Relaxed surfaces of Ni7PtSi8 (P-1)

Miller indices refer to the conventional cell with roughly a = 7.8 Å, b = 7.8 Å, c = 8.4 Å, alpha = 115.2°, beta = 115.1°, gamma = 94.7°. A slab's termination, or an adsorbate's site, needn't be the most stable one. Unless it was free, the lattice is the bulk crystal's, which may come from another functional.

A (-112) slab with Si12 beyond the crystal's formula (Ni56Pt8Si76), relaxed in r2SCAN:
140
Lattice="10.3531 0 0 5.1566 13.1648 0 0 0 26.9039" pbc="T T F"
Si 5.63 8.323 6.701
Si 9.913 1.663 7.208
Si 4.004 0.589 7.352
Si 3.789 2.987 7.491
Si 9.098 6.519 7.637
Si 3.872 9.656 7.578
Si 1.489 3.141 8.148
Si 6.89 3.369 8.067
Si 6.845 9.706 8.139
Si 5.976 6.491 8.158
Si 11.966 9.735 8.224
Si 11.227 13.022 8.177
Si 5.897 13.105 8.24
Si 11.349 6.523 8.252
Pt 7.861 1.311 8.716
Ni 5.108 4.471 8.863
Ni 10.308 4.589 9.004
Ni 7.752 7.774 9.046
Ni 5.08 11.065 9.027
Pt 7.745 11.751 8.973
Ni 2.565 1.257 9.083
Ni 7.712 5.212 9.128
Ni 12.967 7.824 9.064
Ni 10.386 11.063 9.097
Ni 2.488 5.107 9.241
Ni 5.175 8.44 9.245
Ni 5.159 1.883 9.273
Ni 10.383 8.402 9.276
Ni 12.852 11.682 9.276
Ni 10.397 1.859 9.537
Si 4.241 6.398 9.922
Si 8.71 3.293 9.987
Si 8.677 9.713 9.981
Si 9.473 13.055 10.047
Si 3.48 3.217 10.1
Si 9.416 6.472 10.129
Si 13.802 9.758 10.117
Si 14.528 12.983 10.085
Si 6.771 1.489 10.965
Si 11.226 4.795 11.026
Si 6.088 4.881 10.952
Si 11.921 8.224 11.039
Si 6.141 11.469 11.042
Si 6.801 8.173 11.059
Si 11.328 11.443 11.08
Si 1.67 1.615 11.156
Ni 5.128 9.517 11.744
Ni 5.117 2.886 11.81
Ni 7.771 6.23 11.815
Ni 10.261 9.518 11.816
Ni 7.813 12.803 11.804
Ni 10.322 2.898 11.929
Pt 2.593 6.19 11.858
Ni 12.955 12.765 11.865
Ni 5.229 6.741 12.127
Ni 7.717 10.064 12.118
Ni 5.214 0.192 12.17
Ni 10.378 0.199 12.157
Ni 2.549 3.475 12.237
Pt 7.732 3.462 12.178
Ni 10.33 6.818 12.199
Ni 12.879 10.068 12.212
Si 3.632 8.166 12.916
Si 9.418 11.407 12.903
Si 14.576 11.39 12.921
Si 8.687 1.424 13.029
Si 3.547 1.523 12.97
Si 4.312 4.757 12.977
Si 9.446 4.87 13.049
Si 8.664 8.118 12.982
Si 6.827 6.443 13.922
Si 6.044 9.69 13.854
Si 11.179 9.803 13.927
Si 11.944 13.037 13.934
Si 6.803 13.136 13.875
Si 6.072 3.153 14.001
Si 11.267 3.171 13.982
Si 11.858 6.395 13.987
Ni 5.12 1.204 14.734
Ni 10.309 1.197 14.746
Ni 2.612 4.493 14.691
Ni 5.161 7.743 14.705
Pt 7.759 11.098 14.726
Ni 12.942 11.086 14.667
Ni 7.773 4.496 14.786
Ni 10.261 7.819 14.777
Ni 2.535 1.795 15.039
Pt 12.897 8.37 15.046
Ni 5.169 11.663 14.974
Ni 7.677 1.758 15.1
Ni 5.23 5.042 15.088
Ni 7.719 8.331 15.088
Ni 10.374 11.674 15.094
Ni 10.363 5.043 15.16
Si 13.821 12.946 15.748
Si 4.163 3.118 15.824
Si 8.69 6.388 15.845
Si 9.349 3.091 15.862
Si 3.569 6.336 15.865
Si 4.264 9.765 15.878
Si 8.719 13.072 15.938
Si 9.402 9.679 15.952
Si 0.963 1.577 16.819
Si 12.041 4.802 16.787
Si 6.074 8.089 16.775
Si 12.01 11.343 16.804
Si 6.018 1.505 16.856
Si 6.813 4.847 16.923
Si 6.78 11.268 16.917
Si 11.25 8.162 16.982
Ni 5.094 12.701 17.367
Ni 2.638 2.879 17.628
Ni 5.108 6.159 17.628
Ni 10.331 12.677 17.631
Ni 10.315 6.12 17.659
Ni 13.002 9.453 17.663
Ni 7.769 0.139 17.821
Ni 5.105 3.497 17.807
Ni 12.877 6.736 17.84
Ni 7.778 9.348 17.776
Pt 7.745 2.809 17.931
Ni 10.41 3.496 17.876
Ni 7.738 6.786 17.858
Ni 5.182 9.971 17.9
Ni 10.382 10.09 18.04
Pt 2.473 0.085 18.188
Si 4.264 1.538 18.727
Si 9.593 1.455 18.664
Si 3.524 4.825 18.679
Si 4.141 8.038 18.652
Si 9.514 8.07 18.746
Si 8.646 4.855 18.765
Si 8.6 11.192 18.836
Si 14.001 11.419 18.756
Si 11.618 4.904 19.326
Si 6.392 8.041 19.266
Si 11.702 11.574 19.413
Si 6.329 0.807 19.551
Si 5.577 12.897 19.696
Si 9.86 6.237 20.203

A (-112) slab with Si14 beyond the crystal's formula (Ni56Pt8Si78), relaxed in r2SCAN:
142
Lattice="10.3531 0 0 5.1566 13.1648 0 0 0 26.9039" pbc="T T F"
Si 5.648 8.288 6.695
Si 8.868 3.995 7.031
Si 9.479 1.494 7.148
Si 4.004 0.571 7.306
Si 3.871 2.973 7.388
Si 9.099 6.34 7.408
Si 3.896 9.646 7.559
Si 6.869 3.322 8.124
Si 6.867 9.69 8.106
Si 0.748 0.008 8.176
Si 6.017 6.461 8.158
Si 11.294 6.581 8.226
Si 11.168 12.965 8.228
Si 1.69 3.254 8.325
Si 11.995 9.747 8.257
Pt 7.776 1.199 8.862
Ni 5.112 4.48 8.876
Ni 10.278 4.56 8.903
Pt 7.744 11.748 8.917
Ni 7.804 7.728 8.992
Ni 5.102 11.081 8.97
Ni 2.595 1.261 9.052
Ni 12.96 7.822 9.077
Ni 10.384 11.039 9.133
Ni 5.132 1.874 9.237
Ni 7.744 5.195 9.231
Ni 5.197 8.441 9.23
Ni 2.468 5.177 9.289
Ni 10.426 8.442 9.346
Ni 12.862 11.67 9.335
Ni 10.41 1.902 9.361
Si 4.261 6.418 9.924
Si 8.718 3.244 10.008
Si 8.67 9.704 9.973
Si 3.502 3.254 10.102
Si 9.456 6.491 10.084
Si 13.844 9.757 10.112
Si 9.436 13.049 10.079
Si 14.601 12.98 10.064
Si 6.713 1.481 11.043
Si 11.207 4.816 11.013
Si 6.068 4.891 10.975
Si 6.814 8.162 11.018
Si 6.146 11.46 11.011
Si 1.645 1.603 11.106
Si 11.945 8.252 11.065
Si 11.317 11.454 11.114
Ni 5.095 2.891 11.825
Ni 7.781 6.234 11.794
Ni 5.149 9.503 11.758
Ni 10.265 9.523 11.834
Ni 7.788 12.805 11.818
Ni 10.316 2.89 11.881
Pt 2.594 6.204 11.851
Ni 12.98 12.768 11.855
Ni 5.233 6.75 12.138
Ni 7.71 10.051 12.1
Ni 5.189 0.185 12.204
Ni 10.391 0.185 12.163
Ni 2.539 3.47 12.222
Pt 7.723 3.472 12.181
Ni 10.331 6.816 12.194
Ni 12.908 10.091 12.207
Si 3.626 8.171 12.922
Si 9.404 11.391 12.901
Si 14.602 11.389 12.945
Si 8.704 1.431 13.011
Si 3.513 1.523 12.976
Si 4.287 4.763 12.986
Si 9.435 4.881 13.038
Si 8.663 8.116 12.983
Si 6.827 6.444 13.921
Si 6.055 9.679 13.866
Si 11.204 9.797 13.918
Si 11.978 13.037 13.927
Si 6.786 13.129 13.893
Si 6.086 3.17 14.003
Si 11.242 3.171 13.959
Si 11.864 6.389 13.982
Ni 5.145 1.21 14.7
Ni 10.296 1.211 14.741
Ni 2.582 4.469 14.697
Ni 5.159 7.745 14.71
Pt 7.767 11.089 14.722
Ni 12.952 11.09 14.681
Ni 7.78 4.51 14.803
Ni 10.257 7.81 14.766
Ni 2.511 1.792 15.049
Ni 5.174 11.671 15.023
Ni 7.702 1.756 15.086
Ni 5.226 5.037 15.07
Ni 10.341 5.058 15.146
Ni 7.709 8.326 15.11
Pt 12.897 8.356 15.053
Ni 10.395 11.67 15.078
Si 4.174 3.106 15.79
Si 3.546 6.309 15.839
Si 13.845 12.957 15.798
Si 9.344 3.101 15.893
Si 8.676 6.398 15.886
Si 4.283 9.745 15.89
Si 9.422 9.669 15.928
Si 8.777 13.079 15.861
Si 6.055 1.511 16.824
Si 0.889 1.58 16.839
Si 12 4.804 16.792
Si 6.034 8.07 16.82
Si 11.988 11.307 16.802
Si 6.821 4.856 16.931
Si 6.772 11.316 16.896
Si 11.23 8.142 16.98
Ni 5.081 12.659 17.542
Ni 2.629 2.89 17.568
Ni 5.064 6.118 17.558
Ni 13.022 9.383 17.615
Ni 10.293 6.119 17.674
Ni 7.746 9.366 17.673
Ni 10.358 12.687 17.667
Ni 5.106 3.521 17.771
Ni 12.883 6.738 17.827
Ni 7.739 0.135 17.852
Ni 10.388 3.479 17.934
Ni 7.686 6.833 17.912
Pt 2.558 0.197 18.041
Pt 7.747 2.812 17.986
Ni 5.212 10 18.001
Ni 10.378 10.08 18.027
Si 3.496 4.814 18.646
Si 13.8 11.307 18.579
Si 9.585 1.388 18.728
Si 4.322 1.595 18.676
Si 4.196 7.979 18.678
Si 9.473 8.1 18.746
Si 8.623 4.871 18.798
Si 8.622 11.239 18.779
Si 11.595 4.914 19.345
Si 6.392 8.22 19.496
Si 11.619 11.588 19.515
Si 6.329 0.824 19.598
Si 6.012 13.067 19.756
Si 6.622 10.565 19.873
Si 9.843 6.272 20.209
